Relaxed structures from a DFT study of an interstitial N2 molecule in amorphous In-Ga oxide (In:Ga = 1:1)

They can include metastable forms and reference structures, such as a clean host or a free molecule. Learned potentials proposed many of the starting structures, and made any amorphous part.

A periodic cell (Ga36In36N2O108), relaxed in r2SCAN:
182
Lattice="13.2648 0 0 0 13.2648 0 0 0 13.2648" pbc="T T T"
In 3.554 6.692 0.011
In 3.775 0.254 0.15
Ga 6.924 3.168 0.339
In 3.292 3.373 0.299
O 8.062 4.663 0.317
O 1.187 3.715 0.458
O 7.666 11.919 0.685
O 8.055 1.814 0.821
Ga 7.046 6.127 0.807
In 7.522 9.677 0.847
O 11.864 8.232 0.943
O 9.592 9.858 0.943
In 12.647 2.53 0.963
O 8.088 7.644 1
O 5.293 3.191 1.124
O 10.526 2.867 1.347
In 4.148 10.005 1.337
O 3.326 5.172 1.447
Ga 10.431 11.473 1.371
O 4.506 12.036 1.378
O 2.826 1.536 1.48
In 0.593 8.429 1.536
O 4.111 7.981 1.566
O 1.886 10.139 1.643
In 0.737 12.107 1.607
O 10.271 5.54 1.742
Ga 6.285 12.15 1.893
O 13.073 0.718 2.003
In 10.067 7.729 1.98
O 9.928 13.062 2.157
O 12.076 11.375 2.363
In 1.43 4.78 2.478
O 6.411 5.753 2.52
O 0.71 6.687 2.57
O 6.604 10.454 2.593
O 6.44 0.429 2.815
In 8.379 1.126 2.779
O 12.987 3.606 2.753
Ga 10.249 3.976 2.834
In 4.856 4.214 2.915
Ga 2.446 1.716 3.251
In 11.555 0.246 3.377
O 10.476 9.435 3.372
O 2.86 3.489 3.459
O 1.583 12.138 3.544
In 4.246 7.571 3.587
O 4.176 9.854 3.582
O 8.928 2.921 3.721
O 0.209 9.188 3.697
Ga 7.255 6.63 3.902
O 8.998 7.35 3.85
In 2.143 10.124 3.914
Ga 12.037 10.302 3.953
O 5.888 2.95 4.327
O 4.289 5.613 4.374
O 6.143 7.979 4.379
O 3.501 0.826 4.453
O 10.947 4.463 4.469
In 5.521 0.878 4.643
O 1.004 1.609 4.638
In 0.389 7.13 4.597
O 2.447 7.909 4.642
In 6.052 10.136 4.623
O 11.334 1.782 4.718
O 8.861 0.427 4.807
In 12.796 3.382 4.803
O 1.129 5.14 4.833
Ga 9.614 9.04 4.916
O 12.377 12.113 4.89
Ga 0.76 13.008 4.92
O 7.741 5.381 5.18
In 9.886 5.992 5.345
O 11.742 7.048 5.325
O 6.112 12.231 5.316
Ga 9.566 2.09 5.384
O 8.181 10.136 5.446
Ga 2.886 5.137 5.467
Ga 6.844 3.843 5.604
O 11.372 9.822 5.745
O 2.247 10.106 5.991
In 8.09 12.216 6.076
In 2.625 1.588 6.261
O 7.899 2.556 6.414
O 9.516 7.952 6.476
Ga 2.555 8.28 6.526
O 1.677 12.993 6.514
O 2.676 3.672 6.611
O 5.843 9.367 6.706
O 4.685 1.532 6.808
O 3.382 6.508 6.769
O 12.814 3.836 6.935
O 0.805 7.716 6.926
O 5.681 4.332 7.04
In 11.692 11.425 6.981
In 11.63 8.068 7.117
O 10.241 2.303 7.297
O 9.902 5.165 7.258
In 7.766 8.798 7.294
Ga 2.177 11.381 7.252
O 9.765 12.276 7.328
O 12.136 0.121 7.408
In 5.236 6.307 7.606
Ga 1.195 3.74 7.79
Ga 11.136 3.886 7.765
O 3.918 11.658 7.805
O 7.201 6.824 7.869
Ga 4.963 2.966 8.032
Ga 4.827 10.071 8.004
O 6.977 12.197 7.971
O 3.366 8.91 8.112
O 0.548 11.208 8.129
In 5.261 13.251 8.119
Ga 10.504 0.637 8.222
O 1.451 1.963 8.251
Ga 8.129 2.347 8.278
Ga 8.586 5.717 8.49
Ga 0.821 6.784 8.532
O 12.273 6.774 8.623
O 11.505 9.691 8.558
O 8.384 10.022 8.795
In 0.197 0.143 8.923
O 6.37 2.057 8.887
O 1.7 5.192 8.864
O 8.809 0.791 9.046
O 8.374 3.972 9.202
Ga 8.327 12.077 9.257
O 3.855 3.476 9.448
O 9.578 6.954 9.446
O 4.174 0.878 9.588
O 11.38 4.138 9.551
O 4.755 6.152 9.658
Ga 9.984 9.865 9.651
O 11.595 0.997 9.814
O 5.232 9.753 9.775
In 0.059 9.973 9.763
O 1.406 7.94 9.874
Ga 3.257 5.125 10.034
O 10.025 11.69 9.999
In 2.421 1.98 10.236
In 3.278 8.939 10.238
O 1.694 0.06 10.285
In 11.353 6.084 10.353
N 4.516 11.975 10.57
O 12.84 11.841 10.737
O 7.518 5.855 10.841
In 5.477 1.768 10.909
O 0.678 2.999 10.922
O 1.888 10.373 10.851
O 7.319 11.626 10.906
In 11.774 2.739 11.02
Ga 8.098 4.128 11.079
Ga 8.749 7.332 11.116
O 0.004 5.959 11.24
Ga 5.82 6.823 11.192
O 7.097 8.253 11.196
O 9.708 8.996 11.239
Ga 6.428 9.98 11.174
O 12.548 8.78 11.309
In 11.041 12.833 11.444
Ga 1.287 12.009 11.483
Ga 0.656 7.607 11.598
O 4.19 7.798 11.618
N 4.057 11.86 11.559
O 6.697 3.155 11.743
O 2.692 5.008 11.79
O 9.622 3.38 11.917
O 9.123 0.375 12.072
O 3.592 1.952 12.061
Ga 0.71 4.467 12.073
O 10.097 6.283 12.061
Ga 7.499 12.83 12.377
O 5.863 0.437 12.477
O 11.528 1.352 12.647
O 12.043 4.124 12.706
In 11.119 9.417 12.681
O 5.626 6.073 12.903
O 5.799 9.979 12.955
O 11.343 11.482 13.021
Ga 9.683 1.833 13.134
O 1.623 7.678 13.1
O 1.796 12.553 13.137
Ga 10.238 4.791 13.253

A periodic cell (Ga36In36N2O108), relaxed in HSE06:
182
Lattice="13.2648 0 0 0 13.2648 0 0 0 13.2648" pbc="T T T"
In 3.545 6.716 0.015
In 3.762 0.259 0.162
Ga 6.922 3.17 0.349
In 3.283 3.369 0.315
O 8.032 4.674 0.306
O 1.182 3.712 0.441
O 7.659 11.913 0.68
O 8.073 1.841 0.848
Ga 7.034 6.133 0.816
O 11.846 8.231 0.941
In 7.518 9.675 0.867
In 12.665 2.523 0.967
O 8.08 7.646 1.026
O 9.583 9.843 0.952
O 5.289 3.209 1.129
O 10.57 2.742 1.428
O 3.312 5.177 1.419
In 4.146 10.009 1.374
Ga 10.438 11.451 1.379
O 4.51 12.032 1.359
O 2.832 1.538 1.489
In 0.578 8.421 1.537
O 4.097 7.992 1.581
In 0.755 12.085 1.621
O 10.263 5.502 1.701
O 1.882 10.117 1.66
Ga 6.284 12.153 1.883
O 13.074 0.688 1.978
In 10.059 7.721 1.976
O 9.92 12.998 2.229
O 12.101 11.336 2.329
In 1.443 4.797 2.473
O 6.419 5.75 2.531
O 0.698 6.689 2.576
O 6.581 10.456 2.588
O 6.459 0.421 2.816
In 8.396 1.116 2.788
O 13.066 3.566 2.756
Ga 10.226 3.948 2.811
In 4.869 4.214 2.921
Ga 2.451 1.741 3.258
In 11.571 0.268 3.354
O 2.876 3.507 3.433
O 10.489 9.417 3.376
O 1.597 12.11 3.547
In 4.252 7.576 3.594
O 4.174 9.854 3.6
O 8.92 2.915 3.734
O 0.214 9.181 3.709
O 9.012 7.333 3.848
Ga 7.261 6.628 3.912
In 2.143 10.103 3.933
Ga 12.045 10.301 3.939
O 5.887 2.943 4.344
O 4.278 5.618 4.349
O 10.969 4.49 4.405
O 6.148 7.984 4.369
O 3.514 0.856 4.455
In 5.526 0.868 4.628
O 1.014 1.599 4.626
In 0.395 7.128 4.6
O 2.455 7.907 4.648
In 6.058 10.138 4.623
O 11.324 1.79 4.695
O 8.814 0.443 4.83
In 12.786 3.383 4.784
O 1.141 5.153 4.825
Ga 9.62 9.044 4.914
O 12.38 12.129 4.856
Ga 0.773 13.003 4.903
O 7.75 5.377 5.181
In 9.912 5.986 5.331
O 11.758 7.048 5.349
O 6.119 12.228 5.301
Ga 9.559 2.078 5.392
O 8.189 10.139 5.437
Ga 2.892 5.141 5.46
Ga 6.851 3.84 5.612
O 11.382 9.836 5.741
O 2.262 10.094 6.007
In 8.081 12.213 6.081
In 2.626 1.583 6.261
O 7.914 2.581 6.444
O 9.524 7.96 6.468
Ga 2.565 8.265 6.533
O 1.694 12.987 6.49
O 2.662 3.663 6.585
O 5.872 9.399 6.713
O 4.67 1.516 6.836
O 3.417 6.501 6.754
O 12.817 3.83 6.914
O 0.822 7.707 6.932
O 5.677 4.316 7.048
In 11.679 11.438 6.962
In 11.632 8.088 7.115
O 9.912 5.146 7.235
Ga 2.177 11.383 7.249
O 10.267 2.289 7.276
In 7.773 8.79 7.288
O 9.766 12.29 7.309
O 12.139 0.1 7.429
In 5.239 6.273 7.631
Ga 1.198 3.737 7.773
Ga 11.145 3.867 7.751
O 7.2 6.814 7.85
O 3.915 11.641 7.819
Ga 4.958 2.953 8.043
Ga 4.827 10.054 8.01
O 6.974 12.244 7.973
O 3.392 8.871 8.119
O 0.562 11.223 8.145
In 5.232 13.241 8.139
Ga 10.502 0.639 8.219
O 1.449 1.964 8.249
Ga 8.106 2.351 8.3
Ga 8.589 5.698 8.454
Ga 0.818 6.795 8.54
O 12.27 6.811 8.628
O 11.511 9.711 8.551
O 1.691 5.198 8.846
O 8.395 10.034 8.763
In 0.187 0.144 8.941
O 6.359 2.067 8.915
O 8.812 0.801 9.041
O 8.373 3.978 9.214
Ga 8.312 12.093 9.259
O 3.826 3.479 9.431
O 9.567 6.922 9.424
O 11.385 4.125 9.54
O 4.177 0.886 9.609
Ga 9.984 9.894 9.635
O 4.754 6.134 9.667
O 11.593 1.002 9.813
O 5.213 9.77 9.79
In 0.05 10.003 9.774
O 1.4 7.941 9.886
Ga 3.242 5.126 10.028
O 10.011 11.711 9.995
In 2.422 1.987 10.236
In 3.264 8.949 10.238
O 1.671 0.088 10.306
In 11.344 6.068 10.317
N 4.508 11.972 10.595
O 1.888 10.393 10.831
O 12.837 11.861 10.752
In 5.47 1.766 10.932
O 0.679 3.011 10.912
O 7.505 5.862 10.864
O 7.317 11.627 10.907
In 11.794 2.739 11.017
Ga 8.084 4.141 11.097
Ga 8.741 7.336 11.075
Ga 5.811 6.833 11.198
O 7.093 8.259 11.163
O 9.727 8.985 11.201
Ga 6.42 9.982 11.182
O 13.233 5.967 11.256
O 12.574 8.833 11.336
In 11.024 12.845 11.447
Ga 1.286 12.019 11.487
Ga 0.639 7.611 11.6
O 4.166 7.791 11.601
N 4.057 11.846 11.578
O 6.699 3.142 11.752
O 2.67 5.022 11.773
O 9.617 3.408 11.943
O 10.105 6.303 12.021
O 9.119 0.393 12.094
O 3.587 1.958 12.073
Ga 0.72 4.476 12.062
Ga 7.502 12.83 12.379
O 5.862 0.433 12.479
O 11.529 1.363 12.627
O 12.032 4.111 12.715
In 11.098 9.409 12.676
O 5.614 6.119 12.917
O 5.816 9.956 12.964
O 11.279 11.47 12.999
Ga 9.695 1.854 13.147
O 1.602 7.672 13.105
O 1.802 12.533 13.148
Ga 10.26 4.836 13.201
